Relaxed structures from a DFT study of atomic O adsorbed on Si-terminated IrSi(011) (axes b < a < c)

They can include metastable forms and reference structures, such as a clean host or a free molecule. Learned potentials proposed many of the starting structures, and made any amorphous part.

A slab (Ir48OSi48), relaxed in rev-vdW-DF2 with the first 48 atoms held:
97
Lattice="13.176 0 0 -5.5698 11.9409 0 0 0 22.5" pbc="T T F"
Si 6.923 2.416 6
Si -0.296 2.818 6
Si 2.237 5.401 6
Si 8.194 5.803 6
Si -2.449 8.386 6
Si 3.507 8.788 6
Si 6.04 11.371 6
Si -1.179 11.774 6
Ir 0.398 0.6 6.788
Ir 4.62 2.107 6.788
Ir 8.888 3.585 6.788
Ir -0.066 5.092 6.788
Ir 4.201 6.571 6.788
Ir 8.423 8.078 6.788
Ir -0.485 9.556 6.788
Ir 3.737 11.063 6.788
Ir 6.696 0.194 7.05
Ir 10.963 1.672 7.05
Ir 2.009 3.179 7.05
Ir 6.277 4.657 7.05
Ir -2.677 6.164 7.05
Ir 1.59 7.643 7.05
Ir 5.812 9.15 7.05
Ir -3.096 10.628 7.05
Si 2.703 0.961 7.837
Si 8.66 1.364 7.837
Si 11.193 3.947 7.837
Si 3.973 4.349 7.837
Si 6.506 6.932 7.837
Si -0.713 7.334 7.837
Si 1.82 9.917 7.837
Si 7.777 10.319 7.837
Si 12.434 0.724 8.916
Si 5.215 1.126 8.916
Si 7.747 3.709 8.916
Si 0.528 4.111 8.916
Si 3.061 6.694 8.916
Si 9.018 7.096 8.916
Si -1.625 9.68 8.916
Si 4.331 10.082 8.916
Ir 10.131 0.415 9.704
Ir 1.222 1.894 9.704
Ir 5.444 3.401 9.704
Ir 9.712 4.879 9.704
Ir 0.758 6.386 9.704
Ir 5.025 7.864 9.704
Ir -3.929 9.371 9.704
Ir 0.339 10.849 9.704
Ir 7.521 1.513 9.892
Ir -1.379 2.975 9.905
Ir 2.833 4.484 9.908
Ir 7.112 5.956 9.91
Ir -1.852 7.468 9.909
Ir 6.635 10.454 9.902
Ir -2.264 11.928 9.911
Ir 2.451 8.992 9.983
Si 3.509 2.269 10.73
Si 9.498 2.65 10.744
Si -1.181 5.252 10.745
Si 4.818 5.624 10.736
Si 7.324 8.233 10.731
Si 0.118 8.626 10.732
Si 2.641 11.267 10.725
Si -4.561 11.603 10.735
Si 0.084 2.122 11.879
Si 6.12 2.472 11.872
Si 8.59 5.107 11.887
Si 1.439 5.449 11.883
Si 3.902 8.038 11.859
Si -3.247 8.446 11.883
Si -0.805 11.07 11.877
Si 5.224 11.428 11.861
Ir 6.846 0.243 12.494
Ir 5.952 9.206 12.542
Ir 10.944 1.817 12.557
Ir 2.147 3.243 12.577
Ir 6.281 4.811 12.58
Ir -2.535 6.23 12.589
Ir 1.563 7.778 12.551
Ir -3.107 10.79 12.581
Ir 4.179 1.321 12.782
Ir 8.345 2.854 12.805
Ir -0.503 4.305 12.798
Ir 3.678 5.84 12.798
Ir 7.99 7.295 12.796
Ir -1.018 8.84 12.794
Ir 3.281 10.178 12.752
Ir 7.459 11.813 12.783
Si 1.834 1.033 13.412
Si 4.404 3.597 13.413
Si 10.337 4.005 13.411
Si -0.287 6.59 13.418
Si 5.662 6.999 13.418
Si 8.195 9.58 13.407
Si 0.949 10.006 13.432
Si 9.033 0.667 13.548
O 3.752 11.329 14.505

A slab (Ir48OSi48), relaxed in rev-vdW-DF2 with the first 48 atoms held:
97
Lattice="13.176 0 0 -5.5698 11.9409 0 0 0 22.5" pbc="T T F"
Si 6.923 2.416 6
Si -0.296 2.818 6
Si 2.237 5.401 6
Si 8.194 5.803 6
Si -2.449 8.386 6
Si 3.507 8.788 6
Si 6.04 11.371 6
Si -1.179 11.774 6
Ir 0.398 0.6 6.788
Ir 4.62 2.107 6.788
Ir 8.888 3.585 6.788
Ir -0.066 5.092 6.788
Ir 4.201 6.571 6.788
Ir 8.423 8.078 6.788
Ir -0.485 9.556 6.788
Ir 3.737 11.063 6.788
Ir 6.696 0.194 7.05
Ir 10.963 1.672 7.05
Ir 2.009 3.179 7.05
Ir 6.277 4.657 7.05
Ir -2.677 6.164 7.05
Ir 1.59 7.643 7.05
Ir 5.812 9.15 7.05
Ir -3.096 10.628 7.05
Si 2.703 0.961 7.837
Si 8.66 1.364 7.837
Si 11.193 3.947 7.837
Si 3.973 4.349 7.837
Si 6.506 6.932 7.837
Si -0.713 7.334 7.837
Si 1.82 9.917 7.837
Si 7.777 10.319 7.837
Si 12.434 0.724 8.916
Si 5.215 1.126 8.916
Si 7.747 3.709 8.916
Si 0.528 4.111 8.916
Si 3.061 6.694 8.916
Si 9.018 7.096 8.916
Si -1.625 9.68 8.916
Si 4.331 10.082 8.916
Ir 10.131 0.415 9.704
Ir 1.222 1.894 9.704
Ir 5.444 3.401 9.704
Ir 9.712 4.879 9.704
Ir 0.758 6.386 9.704
Ir 5.025 7.864 9.704
Ir -3.929 9.371 9.704
Ir 0.339 10.849 9.704
Ir 7.525 1.507 9.914
Ir -1.375 2.975 9.91
Ir 2.841 4.489 9.91
Ir 7.112 5.954 9.917
Ir -1.848 7.474 9.91
Ir 2.429 8.942 9.905
Ir -2.257 11.931 9.913
Ir 6.647 10.469 9.96
Si 9.509 2.65 10.745
Si -1.167 5.252 10.744
Si 7.301 8.255 10.723
Si 0.133 8.625 10.738
Si 2.632 11.228 10.742
Si 3.517 2.274 10.752
Si 4.832 5.626 10.764
Si -4.532 11.608 10.752
Si 0.127 2.151 11.883
Si 6.151 2.524 11.895
Si 8.601 5.119 11.883
Si 1.47 5.487 11.88
Si 3.943 8.098 11.874
Si -3.224 8.48 11.875
Si -0.763 11.112 11.885
Si 5.276 11.46 11.869
Ir 6.861 0.296 12.595
Ir 10.998 1.855 12.588
Ir 2.178 3.281 12.603
Ir 6.301 4.847 12.644
Ir -2.511 6.261 12.567
Ir 1.621 7.835 12.57
Ir 5.951 9.258 12.595
Ir -3.063 10.807 12.607
Ir 7.992 7.316 12.724
Ir 4.212 1.358 12.813
Ir 8.395 2.884 12.815
Ir -0.47 4.34 12.813
Ir 3.702 5.885 12.796
Ir -0.984 8.861 12.803
Ir 3.332 10.31 12.788
Ir 7.519 11.844 12.805
Si 9.117 0.645 13.414
Si 1.878 1.065 13.424
Si 4.424 3.642 13.435
Si 10.372 4.051 13.411
Si -0.258 6.626 13.409
Si 8.235 9.575 13.424
Si 0.991 10.022 13.413
Si 5.693 6.995 13.623
O 5.535 8.271 14.601

A slab (Ir48OSi48), relaxed in rev-vdW-DF2 with the first 48 atoms held:
97
Lattice="13.176 0 0 -5.5698 11.9409 0 0 0 22.5" pbc="T T F"
Si 6.923 2.416 6
Si -0.296 2.818 6
Si 2.237 5.401 6
Si 8.194 5.803 6
Si -2.449 8.386 6
Si 3.507 8.788 6
Si 6.04 11.371 6
Si -1.179 11.774 6
Ir 0.398 0.6 6.788
Ir 4.62 2.107 6.788
Ir 8.888 3.585 6.788
Ir -0.066 5.092 6.788
Ir 4.201 6.571 6.788
Ir 8.423 8.078 6.788
Ir -0.485 9.556 6.788
Ir 3.737 11.063 6.788
Ir 6.696 0.194 7.05
Ir 10.963 1.672 7.05
Ir 2.009 3.179 7.05
Ir 6.277 4.657 7.05
Ir -2.677 6.164 7.05
Ir 1.59 7.643 7.05
Ir 5.812 9.15 7.05
Ir -3.096 10.628 7.05
Si 2.703 0.961 7.837
Si 8.66 1.364 7.837
Si 11.193 3.947 7.837
Si 3.973 4.349 7.837
Si 6.506 6.932 7.837
Si -0.713 7.334 7.837
Si 1.82 9.917 7.837
Si 7.777 10.319 7.837
Si 12.434 0.724 8.916
Si 5.215 1.126 8.916
Si 7.747 3.709 8.916
Si 0.528 4.111 8.916
Si 3.061 6.694 8.916
Si 9.018 7.096 8.916
Si -1.625 9.68 8.916
Si 4.331 10.082 8.916
Ir 10.131 0.415 9.704
Ir 1.222 1.894 9.704
Ir 5.444 3.401 9.704
Ir 9.712 4.879 9.704
Ir 0.758 6.386 9.704
Ir 5.025 7.864 9.704
Ir -3.929 9.371 9.704
Ir 0.339 10.849 9.704
Ir 7.517 1.494 9.897
Ir -1.379 2.963 9.9
Ir 2.838 4.492 9.912
Ir 7.12 5.96 9.907
Ir -1.847 7.48 9.899
Ir 2.424 8.947 9.915
Ir 6.642 10.463 9.912
Ir -2.258 11.933 9.914
Si 3.518 2.272 10.748
Si -1.177 5.255 10.713
Si 4.822 5.642 10.74
Si 7.319 8.245 10.734
Si -4.547 11.605 10.75
Si 9.493 2.658 10.752
Si 0.134 8.619 10.761
Si 2.636 11.226 10.754
Si 0.12 2.153 11.876
Si 6.165 2.51 11.88
Si 8.655 5.106 11.929
Si 1.458 5.502 11.887
Si 3.917 8.139 11.887
Si -3.209 8.504 11.876
Si -0.754 11.118 11.887
Si 5.274 11.48 11.889
Ir -2.507 6.287 12.51
Ir 6.874 0.301 12.597
Ir 10.979 1.88 12.551
Ir 2.179 3.288 12.579
Ir 6.311 4.857 12.57
Ir 1.615 7.831 12.613
Ir 5.984 9.258 12.585
Ir -3.057 10.827 12.613
Ir -0.506 4.34 12.744
Ir 4.221 1.369 12.815
Ir 8.386 2.906 12.795
Ir 3.703 5.887 12.804
Ir 8.029 7.329 12.777
Ir -0.976 8.878 12.832
Ir 3.343 10.331 12.826
Ir 7.512 11.857 12.811
Si 9.126 0.687 13.439
Si 1.882 1.082 13.416
Si 4.436 3.653 13.41
Si -0.29 6.606 13.425
Si 5.688 7.045 13.403
Si 8.234 9.608 13.416
Si 1.006 10.031 13.421
Si 10.402 4.028 13.739
O 10.307 4.361 15.261
